Crystal record: ZnAlSbSe (R3m)

ZnAlSbSe was built from ZnAlPSe (R3m; itself a constructed crystal) by replacing P by Sb.

How was it computed?
r2SCAN: meta-GGA DFT (our DFT code), gave the structure
HSE06: hybrid DFT (VASP), relaxed for itself
PBEsol: plane-wave DFT (our DFT code), relaxed for itself
r2SCAN+SOC: meta-GGA DFT (our DFT code), relaxed for itself

Computing times, on virtual CPUs of a shared AMD EPYC server
Method | k-points | One run
r2SCAN (our DFT code) | 8×8×8 | 55 s on 1 CPU
r2SCAN (GPAW) | 8×8×8 | not given
PBEsol (our DFT code) | 8×8×8 | 32 s on 1 CPU
r2SCAN+SOC (our DFT code) | 8×8×8 | 76 s on 1 CPU
DD-PBE0 (our DFT code) | 5×5×5 | 58 s on 1 CPU
HSE06 (VASP) | 5×5×5 | not given
RPA@r2SCAN (VASP) | n/a | not given
One run is the wall time to compute the 4-atom cell from scratch, at fixed geometry with those k-points, plus any analysis of its bands, orbitals and charges, which differs between methods. One run of DD-PBE0 (our DFT code) leaves out the run for its permittivity. Semilocal runs correct the energies, forces and stresses of HSE06 (VASP) for a coarse k-mesh, and a single run's time leaves them out. The RPA's time for a cell covers about twenty starts of its program, on the primitive cell and several k-meshes, which count as one run.

The HSE06 k-mesh is coarse, which can put its gap about 0.1 eV off.

Where are the atoms?
The crystal is trigonal (R3m). Its primitive cell in POSCAR format:
ZnAlSbSe
1.0
-4.2238 0 0
2.1119 -3.6579 0
2.1119 1.2193 6.7923
Al Sb Zn Se
1 1 1 1
Direct
0.0028 0.5014 0.5042
0.7611 0.8805 0.6416
0.0165 0.0082 0.0247
0.7632 0.3816 0.1449

Al has 3 Sb at 2.61 and 1 Se at 2.44 Å; Zn has 1 Sb at 2.60 and 3 Se at 2.57 Å.

What does the calculation predict?
Property | r2SCAN | HSE06 | PBEsol | r2SCAN+SOC
Band gap (eV) | 0.59 | 0.95 | 0.07 | 0.40
Formation energy (eV/atom) | −0.528 | −0.552 | −0.365 | −0.526
Volume per atom (Å³) | 26.24 | 26.39 | 25.86 | 26.23
Bulk modulus (GPa) | 56 | n/a | 55 | n/a
Harmonic-mean electron mass (m_e) | 0.134 | 0.141 | n/a | 0.131
Harmonic-mean hole mass (m_e) | 0.22 | 0.23 | n/a | 0.20
Shear modulus (GPa) | 30 | n/a | 28 | n/a
Debye temperature from elasticity (K) | 285 | n/a | 272 | n/a

In r2SCAN the gap is direct; the valence edge is mainly Sb p. The cohesive energies that follow leave out zero-point motion and spin-orbit coupling. Auxiliary-field quantum Monte Carlo (AFQMC, in our DFT code with VASP) gives a cohesive energy of 3.16 ± 0.06 eV/atom at the r2SCAN geometry, while PBEsol gives 3.24, r2SCAN gives 3.06, Hartree-Fock gives 1.80 and the RPA on Hartree-Fock's orbitals gives 2.84.

What is known of its stability?
At 0 K, PBEsol finds no imaginary vibration at the zone centre. The RPA's numerical error is about 5 meV per atom in a crystal with a clear gap and 15 in one without, or at times three times that, so it doesn't resolve smaller differences. In RPA@r2SCAN (VASP), at the r2SCAN geometry, this crystal's formation energy from the elements is −0.585 eV/atom.